Relaxed structures from a DFT study of the Σ65 (740)[001] symmetric tilt grain boundary in fcc Rh

They can include metastable forms and reference structures, such as a clean host or a free molecule. Learned potentials proposed many of the starting structures, and made any amorphous part.

One form of the boundary (Rh110), relaxed in r2SCAN:
110
Lattice="3.8006 0 0 1.9003 15.3208 0 0 0 26.6227" pbc="T T T"
Rh 1.9 8.257 0.317
Rh 3.801 4.006 0.594
Rh 3.801 15.119 0.764
Rh 1.9 10.889 0.933
Rh 3.801 6.621 1.222
Rh 1.9 2.363 1.521
Rh 1.9 13.484 1.707
Rh 3.801 9.216 1.935
Rh 1.9 4.964 2.183
Rh 3.801 0.755 2.419
Rh 3.801 11.845 2.537
Rh 1.9 7.55 2.897
Rh 3.801 3.285 3.209
Rh 3.801 14.406 3.366
Rh 1.9 10.172 3.489
Rh 3.801 5.927 3.798
Rh 1.9 1.653 4.19
Rh 1.9 12.757 4.322
Rh 3.801 8.505 4.541
Rh 1.9 4.216 4.789
Rh 1.9 15.309 4.934
Rh 3.801 11.119 4.993
Rh 1.9 6.913 5.573
Rh 1.9 9.476 6.099
Rh 3.801 13.529 6.133
Rh 3.801 2.407 6.188
Rh 3.801 5.178 6.196
Rh 3.801 7.995 7.345
Rh 3.801 10.734 7.343
Rh 1.9 15.033 7.33
Rh 1.9 3.952 7.457
Rh 1.9 12.487 7.889
Rh 1.9 1.419 8.055
Rh 3.801 5.64 8.563
Rh 1.9 9.835 8.757
Rh 3.801 14.146 8.861
Rh 3.801 3.026 9.045
Rh 1.9 7.282 9.295
Rh 3.801 11.556 9.699
Rh 3.801 0.478 9.816
Rh 1.9 4.694 10.083
Rh 3.801 8.917 10.309
Rh 1.9 13.192 10.525
Rh 1.9 2.09 10.726
Rh 3.801 6.374 11.046
Rh 1.9 10.606 11.316
Rh 3.801 14.837 11.474
Rh 3.801 3.747 11.657
Rh 1.9 7.992 11.953
Rh 3.801 12.247 12.256
Rh 3.801 1.158 12.429
Rh 1.9 5.408 12.657
Rh 3.801 9.643 12.902
Rh 1.9 13.884 13.111
Rh 1.9 2.788 13.294
Rh 3.801 7.064 13.628
Rh 1.9 11.315 13.905
Rh 1.9 0.202 14.075
Rh 3.801 4.432 14.244
Rh 1.9 8.7 14.533
Rh 3.801 12.958 14.832
Rh 3.801 1.836 15.018
Rh 1.9 6.105 15.246
Rh 3.801 10.357 15.494
Rh 1.9 14.566 15.73
Rh 1.9 3.476 15.848
Rh 3.801 7.771 16.209
Rh 1.9 12.036 16.52
Rh 1.9 0.915 16.677
Rh 3.801 5.148 16.8
Rh 1.9 9.394 17.11
Rh 3.801 13.668 17.501
Rh 3.801 2.564 17.633
Rh 1.9 6.816 17.852
Rh 3.801 11.105 18.1
Rh 3.801 0.012 18.245
Rh 1.9 4.202 18.304
Rh 3.801 8.407 18.885
Rh 1.9 1.792 19.445
Rh 3.801 5.845 19.411
Rh 1.9 10.143 19.507
Rh 1.9 12.914 19.499
Rh 3.801 0.288 20.641
Rh 1.9 4.586 20.654
Rh 1.9 7.325 20.657
Rh 3.801 11.369 20.769
Rh 3.801 2.834 21.201
Rh 3.801 13.902 21.367
Rh 1.9 9.681 21.875
Rh 3.801 5.485 22.068
Rh 1.9 1.174 22.172
Rh 1.9 12.295 22.357
Rh 3.801 8.039 22.606
Rh 1.9 3.765 23.01
Rh 1.9 14.843 23.127
Rh 3.801 10.626 23.395
Rh 1.9 6.404 23.621
Rh 3.801 2.129 23.836
Rh 3.801 13.231 24.037
Rh 1.9 8.946 24.358
Rh 3.801 4.715 24.628
Rh 1.9 0.484 24.785
Rh 1.9 11.574 24.968
Rh 3.801 7.329 25.264
Rh 1.9 3.073 25.567
Rh 1.9 14.163 25.74
Rh 3.801 9.913 25.968
Rh 1.9 5.678 26.213
Rh 3.801 1.437 26.422
Rh 3.801 12.532 26.605

One form of the boundary (Rh210), relaxed in r2SCAN:
210
Lattice="7.6012 0 0 1.9003 15.3208 0 0 0 25.4678" pbc="T T T"
Rh 1.902 12.554 0.011
Rh 5.699 12.554 0.011
Rh 3.8 8.317 0.273
Rh 7.602 8.317 0.286
Rh 1.9 4.069 0.544
Rh 5.701 4.079 0.557
Rh 1.898 15.151 0.736
Rh 5.703 15.152 0.736
Rh 3.802 10.908 0.934
Rh 7.6 10.911 0.944
Rh 1.898 6.664 1.218
Rh 5.703 6.665 1.217
Rh 3.804 2.434 1.466
Rh 7.597 2.434 1.466
Rh 3.801 13.506 1.682
Rh 7.601 13.498 1.704
Rh 1.905 9.258 1.903
Rh 5.697 9.256 1.904
Rh 3.797 5.044 2.155
Rh 7.605 5.045 2.157
Rh 1.9 0.79 2.314
Rh 5.701 0.78 2.388
Rh 1.91 11.85 2.619
Rh 5.691 11.85 2.62
Rh 3.801 7.583 2.887
Rh 7.601 7.589 2.898
Rh 1.9 3.366 3.108
Rh 5.701 3.363 3.113
Rh 1.885 14.464 3.307
Rh 5.716 14.464 3.307
Rh 3.801 10.21 3.504
Rh 7.601 10.215 3.505
Rh 1.899 5.952 3.904
Rh 5.702 5.95 3.895
Rh 3.803 1.717 4.088
Rh 7.598 1.716 4.085
Rh 3.8 12.788 4.296
Rh 7.601 12.799 4.276
Rh 1.915 8.501 4.472
Rh 5.686 8.5 4.474
Rh 3.803 4.299 4.644
Rh 7.599 4.296 4.644
Rh 1.9 0.123 4.792
Rh 5.701 0.071 5.031
Rh 1.867 11.156 5.276
Rh 5.734 11.156 5.276
Rh 1.899 2.574 5.787
Rh 5.702 2.589 5.779
Rh 1.858 13.699 5.843
Rh 5.743 13.699 5.843
Rh 7.598 6.649 5.915
Rh 3.804 6.674 5.888
Rh 7.601 9.387 5.875
Rh 3.8 9.451 5.896
Rh 3.8 3.931 7.023
Rh 7.602 3.931 7.024
Rh 3.802 12.125 6.993
Rh 1.907 8.177 7.146
Rh 5.694 8.18 7.146
Rh 7.601 12.292 7.123
Rh 3.801 14.794 7.083
Rh 3.837 1.294 7.378
Rh 7.565 1.294 7.379
Rh 1.902 5.639 7.726
Rh 5.699 5.639 7.734
Rh 7.601 9.861 8.229
Rh 3.801 9.824 8.268
Rh 1.77 14.045 8.341
Rh 5.832 14.045 8.34
Rh 1.9 2.979 8.476
Rh 5.701 2.991 8.486
Rh 3.801 7.229 8.742
Rh 7.6 7.243 8.731
Rh 1.91 11.487 8.949
Rh 5.691 11.487 8.948
Rh 5.701 0.397 9.199
Rh 1.901 0.448 9.319
Rh 3.792 4.67 9.467
Rh 7.61 4.671 9.468
Rh 1.893 8.898 9.76
Rh 5.708 8.897 9.76
Rh 3.801 13.139 9.902
Rh 7.601 13.107 9.953
Rh 3.812 2.054 10.123
Rh 7.59 2.055 10.123
Rh 1.898 6.301 10.416
Rh 5.703 6.295 10.411
Rh 3.801 10.574 10.718
Rh 7.601 10.574 10.715
Rh 1.895 14.805 10.893
Rh 5.706 14.804 10.893
Rh 1.9 3.707 11.094
Rh 5.701 3.704 11.08
Rh 3.801 7.957 11.354
Rh 7.601 7.953 11.353
Rh 1.923 12.208 11.607
Rh 5.678 12.207 11.607
Rh 5.701 1.118 11.824
Rh 1.901 1.123 11.852
Rh 3.799 5.357 12.054
Rh 7.603 5.355 12.056
Rh 1.897 9.606 12.306
Rh 5.705 9.606 12.307
Rh 7.601 13.839 12.49
Rh 3.801 13.85 12.53
Rh 3.803 2.767 12.745
Rh 7.599 2.766 12.745
Rh 1.899 7.004 13.02
Rh 5.702 7.004 13.007
Rh 3.8 11.242 13.291
Rh 7.602 11.252 13.278
Rh 3.798 0.169 13.47
Rh 7.604 0.17 13.47
Rh 1.901 4.41 13.678
Rh 5.7 4.413 13.668
Rh 3.798 8.656 13.951
Rh 7.604 8.657 13.951
Rh 1.904 12.886 14.2
Rh 5.697 12.887 14.2
Rh 1.901 1.823 14.437
Rh 5.701 1.815 14.416
Rh 3.805 6.065 14.638
Rh 7.597 6.063 14.637
Rh 1.897 10.275 14.891
Rh 5.704 10.277 14.889
Rh 7.601 14.531 15.048
Rh 3.801 14.541 15.122
Rh 3.811 3.47 15.354
Rh 7.591 3.471 15.353
Rh 1.901 7.732 15.632
Rh 5.701 7.738 15.621
Rh 3.801 11.957 15.847
Rh 7.602 11.954 15.842
Rh 3.785 0.857 16.041
Rh 7.617 0.857 16.041
Rh 1.9 5.106 16.239
Rh 5.701 5.111 16.238
Rh 3.8 9.371 16.629
Rh 7.602 9.368 16.638
Rh 1.904 13.605 16.819
Rh 5.698 13.604 16.821
Rh 1.9 2.522 17.01
Rh 5.701 2.533 17.03
Rh 3.815 6.821 17.208
Rh 7.587 6.82 17.206
Rh 1.902 11.025 17.378
Rh 5.698 11.022 17.378
Rh 7.602 15.198 17.526
Rh 3.8 15.25 17.764
Rh 3.767 4.164 18.01
Rh 7.635 4.165 18.01
Rh 3.8 12.732 18.513
Rh 7.603 12.747 18.521
Rh 3.758 1.622 18.577
Rh 7.644 1.621 18.577
Rh 1.9 5.934 18.609
Rh 5.701 5.87 18.63
Rh 5.697 8.647 18.622
Rh 1.904 8.672 18.649
Rh 5.7 3.196 19.727
Rh 5.701 0.527 19.817
Rh 1.9 11.39 19.758
Rh 5.702 11.39 19.757
Rh 1.9 3.028 19.857
Rh 3.807 7.141 19.88
Rh 7.595 7.144 19.88
Rh 1.937 14.027 20.113
Rh 5.664 14.027 20.112
Rh 3.802 9.681 20.468
Rh 7.6 9.682 20.459
Rh 1.901 5.459 20.963
Rh 5.7 5.497 21.002
Rh 3.67 1.276 21.074
Rh 7.732 1.276 21.074
Rh 3.801 12.33 21.22
Rh 7.601 12.341 21.21
Rh 1.901 8.078 21.465
Rh 5.7 8.092 21.476
Rh 3.81 3.833 21.682
Rh 7.592 3.834 21.683
Rh 3.801 14.923 21.933
Rh 7.601 14.873 22.053
Rh 1.891 10.65 22.202
Rh 5.71 10.651 22.201
Rh 3.793 6.424 22.494
Rh 7.609 6.423 22.494
Rh 5.701 2.182 22.636
Rh 1.9 2.214 22.687
Rh 1.912 13.266 22.857
Rh 5.69 13.266 22.857
Rh 3.799 9.026 23.145
Rh 7.603 9.02 23.15
Rh 1.9 4.747 23.449
Rh 5.7 4.747 23.452
Rh 3.796 0.517 23.627
Rh 7.606 0.516 23.627
Rh 3.8 11.617 23.813
Rh 7.601 11.613 23.828
Rh 1.9 7.367 24.087
Rh 5.701 7.364 24.088
Rh 3.823 3.113 24.341
Rh 7.579 3.113 24.341
Rh 3.801 14.203 24.558
Rh 7.601 14.198 24.586
Rh 1.898 9.966 24.79
Rh 5.703 9.964 24.788
Rh 3.797 5.715 25.041
Rh 7.605 5.715 25.04
Rh 1.9 1.482 25.224
Rh 5.701 1.471 25.264

One form of the boundary (Rh106), relaxed in r2SCAN:
106
Lattice="3.8006 0 0 1.9003 15.3208 0 0 0 25.6965" pbc="T T T"
Rh 4.751 10.767 0.052
Rh 2.85 6.499 0.284
Rh 0.95 2.258 0.502
Rh 4.751 13.353 0.746
Rh 2.85 9.123 0.911
Rh 0.95 4.846 1.179
Rh 2.85 0.618 1.468
Rh 2.85 11.715 1.727
Rh 0.95 7.463 1.879
Rh 2.85 3.207 2.12
Rh 2.85 14.296 2.404
Rh 4.751 10.08 2.627
Rh 2.85 5.792 2.857
Rh 0.95 1.555 3.102
Rh 4.751 12.678 3.348
Rh 2.85 8.435 3.456
Rh 0.95 4.139 3.791
Rh 4.751 15.211 4.104
Rh 2.85 11.002 4.304
Rh 0.95 6.756 4.412
Rh 2.85 2.512 4.709
Rh 2.85 13.58 5.1
Rh 4.751 9.351 5.239
Rh 2.85 5.086 5.452
Rh 0.95 0.811 5.705
Rh 2.85 7.711 5.908
Rh 4.751 11.911 5.859
Rh 0.95 3.492 6.476
Rh 0.95 6.046 7.006
Rh 2.85 10.135 7.041
Rh 2.85 1.765 7.119
Rh 4.751 14.312 7.129
Rh 2.85 7.307 8.248
Rh 2.85 4.569 8.274
Rh 4.751 11.629 8.255
Rh 0.95 0.536 8.393
Rh 4.751 9.072 8.784
Rh 2.85 13.331 9.007
Rh 2.85 2.206 9.498
Rh 0.95 6.384 9.643
Rh 2.85 10.728 9.769
Rh 4.751 14.931 10.004
Rh 0.95 3.843 10.23
Rh 2.85 8.13 10.589
Rh 4.751 12.385 10.743
Rh 0.95 1.266 11.024
Rh 2.85 5.472 11.199
Rh 4.751 9.772 11.431
Rh 2.85 14.001 11.699
Rh 2.85 2.935 11.989
Rh 0.95 7.163 12.179
Rh 2.85 11.417 12.369
Rh 2.85 0.327 12.635
Rh 0.95 4.553 12.901
Rh 2.85 8.822 13.133
Rh 4.751 13.063 13.35
Rh 0.95 1.968 13.594
Rh 2.85 6.198 13.759
Rh 4.751 10.475 14.027
Rh 2.85 14.703 14.317
Rh 2.85 3.606 14.575
Rh 4.751 7.858 14.727
Rh 2.85 12.114 14.968
Rh 2.85 1.025 15.252
Rh 0.95 5.241 15.475
Rh 2.85 9.529 15.705
Rh 4.751 13.766 15.95
Rh 0.95 2.643 16.197
Rh 2.85 6.886 16.304
Rh 4.751 11.182 16.639
Rh 0.95 0.11 16.952
Rh 2.85 4.318 17.152
Rh 4.751 8.565 17.26
Rh 2.85 12.808 17.558
Rh 2.85 1.74 17.949
Rh 0.95 5.97 18.087
Rh 2.85 10.235 18.3
Rh 4.751 14.51 18.553
Rh 0.95 3.409 18.707
Rh 2.85 7.61 18.757
Rh 4.751 11.829 19.324
Rh 2.85 5.186 19.89
Rh 4.751 9.274 19.854
Rh 0.95 1.008 19.977
Rh 2.85 13.556 19.967
Rh 0.95 3.692 21.103
Rh 2.85 8.014 21.097
Rh 2.85 10.752 21.122
Rh 4.751 14.785 21.241
Rh 0.95 6.249 21.633
Rh 2.85 1.99 21.855
Rh 2.85 13.115 22.346
Rh 4.751 8.936 22.491
Rh 2.85 4.592 22.618
Rh 0.95 0.39 22.852
Rh 4.751 11.478 23.078
Rh 2.85 7.191 23.437
Rh 0.95 2.936 23.591
Rh 4.751 14.055 23.872
Rh 2.85 9.849 24.047
Rh 0.95 5.549 24.28
Rh 2.85 1.319 24.548
Rh 2.85 12.386 24.837
Rh 4.751 8.158 25.027
Rh 2.85 3.904 25.217
Rh 2.85 14.993 25.483

One form of the boundary (Rh102), relaxed in r2SCAN:
102
Lattice="3.8006 0 0 1.9003 15.3208 0 0 0 24.7618" pbc="T T T"
Rh 1.9 8.503 0.201
Rh 3.801 4.228 0.626
Rh 1.9 0 0.721
Rh 1.9 11.092 0.815
Rh 3.801 6.818 1.241
Rh 1.9 2.586 1.522
Rh 1.9 13.69 1.586
Rh 3.801 9.449 1.771
Rh 1.9 5.17 2.266
Rh 3.801 0.953 2.442
Rh 3.801 12.052 2.505
Rh 1.9 7.765 2.818
Rh 3.801 3.543 3.208
Rh 1.9 10.411 3.346
Rh 3.801 14.638 3.27
Rh 3.801 6.095 3.903
Rh 1.9 1.872 4.138
Rh 1.9 12.978 4.168
Rh 3.801 8.721 4.319
Rh 1.9 4.467 4.956
Rh 3.801 0.222 5.069
Rh 3.801 11.331 5.108
Rh 1.9 7.006 5.533
Rh 3.801 2.767 5.711
Rh 1.9 9.671 5.737
Rh 3.801 13.837 5.722
Rh 1.9 1.063 6.911
Rh 3.801 5.412 6.911
Rh 3.801 8.221 6.911
Rh 1.9 12.198 6.911
Rh 3.801 2.767 8.111
Rh 1.9 9.671 8.086
Rh 3.801 13.837 8.101
Rh 1.9 7.006 8.289
Rh 3.801 11.331 8.714
Rh 3.801 0.222 8.754
Rh 1.9 4.467 8.866
Rh 3.801 8.721 9.503
Rh 1.9 1.872 9.684
Rh 1.9 12.978 9.654
Rh 3.801 6.095 9.919
Rh 1.9 10.411 10.476
Rh 3.801 3.543 10.614
Rh 3.801 14.638 10.552
Rh 1.9 7.765 11.004
Rh 3.801 12.052 11.318
Rh 3.801 0.953 11.381
Rh 1.9 5.17 11.556
Rh 3.801 9.449 12.051
Rh 1.9 13.69 12.237
Rh 1.9 2.586 12.301
Rh 3.801 6.818 12.582
Rh 1.9 11.092 13.007
Rh 1.9 0 13.102
Rh 3.801 4.228 13.196
Rh 1.9 8.503 13.622
Rh 3.801 12.734 13.902
Rh 3.801 1.631 13.966
Rh 1.9 5.872 14.152
Rh 3.801 10.151 14.647
Rh 1.9 14.368 14.822
Rh 1.9 3.269 14.885
Rh 3.801 7.556 15.199
Rh 1.9 11.777 15.589
Rh 1.9 0.682 15.651
Rh 3.801 4.909 15.727
Rh 1.9 9.226 16.284
Rh 3.801 2.342 16.549
Rh 3.801 13.449 16.519
Rh 1.9 6.6 16.7
Rh 3.801 10.853 17.337
Rh 1.9 15.099 17.449
Rh 1.9 3.99 17.489
Rh 3.801 8.315 17.914
Rh 1.9 1.484 18.102
Rh 3.801 5.65 18.117
Rh 1.9 12.554 18.092
Rh 3.801 3.123 19.292
Rh 1.9 7.1 19.292
Rh 1.9 9.909 19.292
Rh 3.801 14.258 19.292
Rh 1.9 1.484 20.481
Rh 3.801 5.65 20.466
Rh 1.9 12.554 20.492
Rh 3.801 8.315 20.67
Rh 1.9 3.99 21.095
Rh 1.9 15.099 21.134
Rh 3.801 10.853 21.247
Rh 1.9 6.6 21.884
Rh 3.801 2.342 22.035
Rh 3.801 13.449 22.065
Rh 1.9 9.226 22.3
Rh 1.9 0.682 22.933
Rh 3.801 4.909 22.857
Rh 1.9 11.777 22.995
Rh 3.801 7.556 23.385
Rh 1.9 3.269 23.698
Rh 1.9 14.368 23.761
Rh 3.801 10.151 23.937
Rh 1.9 5.872 24.432
Rh 3.801 1.631 24.617
Rh 3.801 12.734 24.681

One form of the boundary (Rh212), relaxed in r2SCAN:
212
Lattice="7.6012 0 0 1.9003 15.3208 0 0 0 25.7285" pbc="T T T"
Rh 2.856 10.364 0.127
Rh 6.643 10.358 0.131
Rh 0.949 6.119 0.399
Rh 4.749 6.115 0.435
Rh 2.848 1.877 0.626
Rh 6.651 1.877 0.634
Rh 2.852 12.951 0.827
Rh 6.646 12.954 0.83
Rh 4.75 8.714 1.029
Rh 8.549 8.714 1.073
Rh 2.86 4.481 1.334
Rh 6.638 4.478 1.336
Rh 0.945 0.228 1.56
Rh 4.754 0.223 1.583
Rh 4.749 11.298 1.806
Rh 8.551 11.29 1.799
Rh 2.839 7.074 2.023
Rh 6.66 7.072 2.024
Rh 4.745 2.848 2.219
Rh 0.954 2.852 2.223
Rh 4.748 13.903 2.414
Rh 8.55 13.881 2.507
Rh 2.856 9.635 2.746
Rh 6.641 9.636 2.749
Rh 0.949 5.395 3
Rh 4.75 5.401 3.045
Rh 2.849 1.169 3.184
Rh 6.651 1.167 3.186
Rh 2.836 12.24 3.419
Rh 6.662 12.241 3.419
Rh 4.748 8.037 3.55
Rh 8.55 7.969 3.702
Rh 2.842 3.762 3.992
Rh 6.658 3.762 3.985
Rh 2.837 14.841 4.185
Rh 6.663 14.837 4.194
Rh 4.748 10.541 4.405
Rh 8.551 10.557 4.371
Rh 2.796 6.311 4.601
Rh 6.704 6.31 4.601
Rh 0.947 2.111 4.697
Rh 4.752 2.116 4.692
Rh 4.748 13.276 4.884
Rh 8.551 13.18 5.163
Rh 2.85 0.443 5.846
Rh 2.444 8.737 5.816
Rh 7.066 8.73 5.825
Rh 6.652 0.429 5.852
Rh 0.948 4.574 5.882
Rh 4.755 4.578 5.879
Rh 4.752 7.369 5.897
Rh 2.82 11.439 5.914
Rh 6.681 11.431 5.912
Rh 4.75 9.933 6.989
Rh 0.951 1.861 7.063
Rh 4.752 1.866 7.061
Rh 2.839 6.14 7.136
Rh 6.666 6.141 7.134
Rh 4.754 12.628 7.14
Rh 8.554 10.364 7.358
Rh 2.843 14.553 7.446
Rh 6.662 14.553 7.443
Rh 2.841 3.586 7.716
Rh 6.662 3.584 7.721
Rh 8.554 7.814 7.973
Rh 4.752 7.749 8.297
Rh 2.705 12.038 8.381
Rh 6.803 12.038 8.378
Rh 2.851 0.933 8.517
Rh 6.654 0.934 8.52
Rh 0.951 5.216 8.692
Rh 4.753 5.173 8.702
Rh 2.888 9.444 8.949
Rh 6.616 9.444 8.946
Rh 8.555 13.688 9.237
Rh 4.75 13.73 9.334
Rh 0.958 2.634 9.488
Rh 4.746 2.622 9.486
Rh 2.813 6.856 9.718
Rh 6.691 6.855 9.717
Rh 4.753 11.097 9.906
Rh 8.553 11.058 9.99
Rh 4.763 0.007 10.14
Rh 0.94 0.013 10.155
Rh 2.853 4.266 10.392
Rh 6.651 4.261 10.389
Rh 8.552 8.511 10.645
Rh 4.752 8.517 10.732
Rh 2.848 12.761 10.926
Rh 6.656 12.758 10.923
Rh 2.847 1.677 11.113
Rh 6.658 1.669 11.1
Rh 0.951 5.908 11.331
Rh 4.753 5.904 11.311
Rh 2.874 10.155 11.599
Rh 6.631 10.153 11.597
Rh 4.748 14.398 11.87
Rh 8.556 14.398 11.859
Rh 0.954 3.323 12.08
Rh 4.75 3.317 12.063
Rh 2.842 7.556 12.294
Rh 6.662 7.555 12.295
Rh 4.754 11.797 12.514
Rh 8.551 11.787 12.52
Rh 4.752 0.718 12.712
Rh 0.952 0.732 12.758
Rh 2.859 4.963 12.996
Rh 6.646 4.957 12.991
Rh 4.752 9.206 13.299
Rh 8.552 9.202 13.263
Rh 2.85 13.444 13.498
Rh 6.654 13.444 13.49
Rh 2.856 2.367 13.694
Rh 6.649 2.37 13.691
Rh 0.953 6.607 13.937
Rh 4.751 6.607 13.893
Rh 2.863 10.843 14.2
Rh 6.641 10.84 14.198
Rh 4.748 15.097 14.447
Rh 8.557 15.093 14.424
Rh 0.951 4.031 14.663
Rh 4.753 4.023 14.67
Rh 2.842 8.248 14.888
Rh 6.663 8.247 14.887
Rh 4.756 12.473 15.084
Rh 8.548 12.468 15.087
Rh 4.753 1.417 15.278
Rh 0.951 1.44 15.371
Rh 2.86 5.685 15.613
Rh 6.645 5.685 15.61
Rh 4.752 9.919 15.909
Rh 8.552 9.926 15.864
Rh 6.653 14.152 16.048
Rh 2.851 14.154 16.05
Rh 2.839 3.08 16.283
Rh 6.665 3.081 16.283
Rh 4.753 7.284 16.415
Rh 0.951 7.352 16.566
Rh 2.844 11.559 16.85
Rh 6.659 11.559 16.856
Rh 6.665 0.48 17.049
Rh 2.838 0.484 17.058
Rh 0.951 4.764 17.236
Rh 4.754 4.78 17.27
Rh 2.797 9.011 17.465
Rh 6.706 9.01 17.466
Rh 4.75 13.205 17.556
Rh 8.554 13.21 17.561
Rh 4.754 2.045 17.748
Rh 0.951 2.14 18.027
Rh 2.436 6.591 18.69
Rh 7.057 6.584 18.68
Rh 4.747 10.743 18.743
Rh 8.553 10.747 18.746
Rh 2.849 14.892 18.716
Rh 6.652 14.878 18.71
Rh 2.821 3.89 18.777
Rh 6.681 3.882 18.778
Rh 4.75 7.952 18.761
Rh 4.752 5.388 19.853
Rh 4.75 13.455 19.925
Rh 8.551 13.46 19.927
Rh 4.748 2.693 20.004
Rh 2.835 9.18 19.998
Rh 6.662 9.18 20
Rh 0.948 4.957 20.222
Rh 2.84 0.768 20.308
Rh 6.659 0.768 20.31
Rh 2.839 11.737 20.585
Rh 6.66 11.735 20.581
Rh 0.947 7.507 20.837
Rh 2.699 3.283 21.243
Rh 6.797 3.283 21.245
Rh 4.749 7.572 21.161
Rh 2.848 14.387 21.384
Rh 6.65 14.388 21.382
Rh 4.748 10.147 21.566
Rh 8.551 10.105 21.557
Rh 2.885 5.877 21.811
Rh 6.614 5.877 21.814
Rh 0.947 1.633 22.102
Rh 4.751 1.59 22.198
Rh 4.756 12.698 22.35
Rh 8.544 12.687 22.352
Rh 2.81 8.466 22.582
Rh 6.688 8.465 22.583
Rh 4.749 4.223 22.771
Rh 0.948 4.263 22.854
Rh 4.738 15.314 23.004
Rh 8.561 15.307 23.019
Rh 2.85 11.06 23.253
Rh 6.648 11.055 23.256
Rh 0.95 6.81 23.509
Rh 4.749 6.803 23.597
Rh 2.846 2.563 23.787
Rh 6.653 2.56 23.79
Rh 6.655 13.644 23.977
Rh 2.844 13.652 23.964
Rh 4.749 9.417 24.175
Rh 8.55 9.413 24.195
Rh 2.87 5.168 24.461
Rh 6.628 5.166 24.463
Rh 0.945 0.923 24.723
Rh 4.754 0.923 24.734
Rh 4.751 12.004 24.927
Rh 8.548 11.998 24.944
Rh 2.839 7.766 25.159
Rh 6.66 7.765 25.158
Rh 0.95 3.534 25.384
Rh 4.748 3.524 25.378
Rh 4.75 14.602 25.576
Rh 8.55 14.589 25.623

The cleaved cell (Rh110, net moment 0.3 μB), relaxed in r2SCAN:
110
Lattice="3.8006 0 0 1.9003 15.3208 0 0 0 39.6227" pbc="T T F"
Rh 3.802 10.82 6.945
Rh 1.902 15.019 7.163
Rh 1.902 3.954 7.367
Rh 3.802 8.237 7.606
Rh 1.902 12.45 7.798
Rh 1.902 1.353 7.995
Rh 3.802 5.61 8.219
Rh 1.902 9.849 8.425
Rh 3.802 14.078 8.646
Rh 3.802 2.993 8.83
Rh 1.902 7.242 9.078
Rh 3.802 11.514 9.426
Rh 3.802 0.442 9.63
Rh 1.902 4.693 9.838
Rh 3.802 8.937 10.104
Rh 1.902 13.181 10.348
Rh 1.902 2.098 10.544
Rh 3.802 6.352 10.79
Rh 1.902 10.594 11.073
Rh 3.802 14.817 11.271
Rh 3.802 3.734 11.448
Rh 1.902 7.973 11.71
Rh 3.802 12.22 12.003
Rh 3.802 1.133 12.209
Rh 1.902 5.38 12.417
Rh 3.802 9.619 12.67
Rh 1.902 13.857 12.909
Rh 1.902 2.775 13.084
Rh 3.802 7.039 13.365
Rh 1.902 11.286 13.664
Rh 1.902 0.181 13.862
Rh 3.802 4.418 14.024
Rh 1.902 8.679 14.297
Rh 3.802 12.928 14.611
Rh 3.802 1.817 14.811
Rh 1.902 6.088 15.021
Rh 3.802 10.338 15.279
Rh 1.902 14.546 15.514
Rh 1.902 3.463 15.632
Rh 3.802 7.754 15.962
Rh 1.902 12.014 16.283
Rh 1.902 0.896 16.458
Rh 3.802 5.133 16.571
Rh 1.902 9.378 16.879
Rh 3.802 13.642 17.28
Rh 3.802 2.546 17.417
Rh 1.902 6.806 17.621
Rh 3.802 11.081 17.877
Rh 1.902 15.31 18.029
Rh 1.902 4.19 18.084
Rh 3.802 8.402 18.642
Rh 1.902 1.779 19.22
Rh 3.802 5.849 19.183
Rh 1.902 10.124 19.288
Rh 1.902 12.911 19.295
Rh 3.802 0.288 20.421
Rh 1.902 4.602 20.427
Rh 1.902 7.348 20.416
Rh 3.802 11.369 20.547
Rh 3.802 2.839 20.961
Rh 3.802 13.902 21.15
Rh 1.902 9.697 21.661
Rh 3.802 5.506 21.831
Rh 1.902 1.183 21.942
Rh 1.902 12.301 22.141
Rh 3.802 8.052 22.387
Rh 1.902 3.774 22.775
Rh 1.902 14.846 22.908
Rh 3.802 10.635 23.188
Rh 1.902 6.42 23.397
Rh 3.802 2.14 23.611
Rh 3.802 13.233 23.838
Rh 1.902 8.964 24.144
Rh 3.802 4.737 24.374
Rh 1.902 0.488 24.541
Rh 1.902 11.583 24.759
Rh 3.802 7.342 25.039
Rh 1.902 3.08 25.323
Rh 1.902 14.163 25.515
Rh 3.802 9.926 25.763
Rh 1.902 5.691 25.982
Rh 3.802 1.437 26.207
Rh 3.802 12.531 26.44
Rh 1.902 8.276 26.726
Rh 3.802 4.022 26.958
Rh 3.802 15.112 27.15
Rh 1.902 10.883 27.383
Rh 3.802 6.635 27.632
Rh 1.902 2.377 27.888
Rh 1.902 13.477 28.114
Rh 3.802 9.239 28.347
Rh 1.902 5 28.554
Rh 3.802 0.762 28.793
Rh 3.802 11.849 29.017
Rh 1.902 7.596 29.279
Rh 3.802 3.345 29.515
Rh 3.802 14.429 29.734
Rh 1.902 10.188 29.964
Rh 3.802 5.928 30.203
Rh 1.902 1.652 30.516
Rh 1.902 12.734 30.738
Rh 3.802 8.499 30.971
Rh 1.902 4.257 31.196
Rh 3.802 0.02 31.362
Rh 3.802 11.103 31.586
Rh 1.902 6.869 31.826
Rh 3.802 2.639 32.004
Rh 3.802 13.694 32.207
Rh 1.902 9.458 32.436
Rh 3.802 5.226 32.678
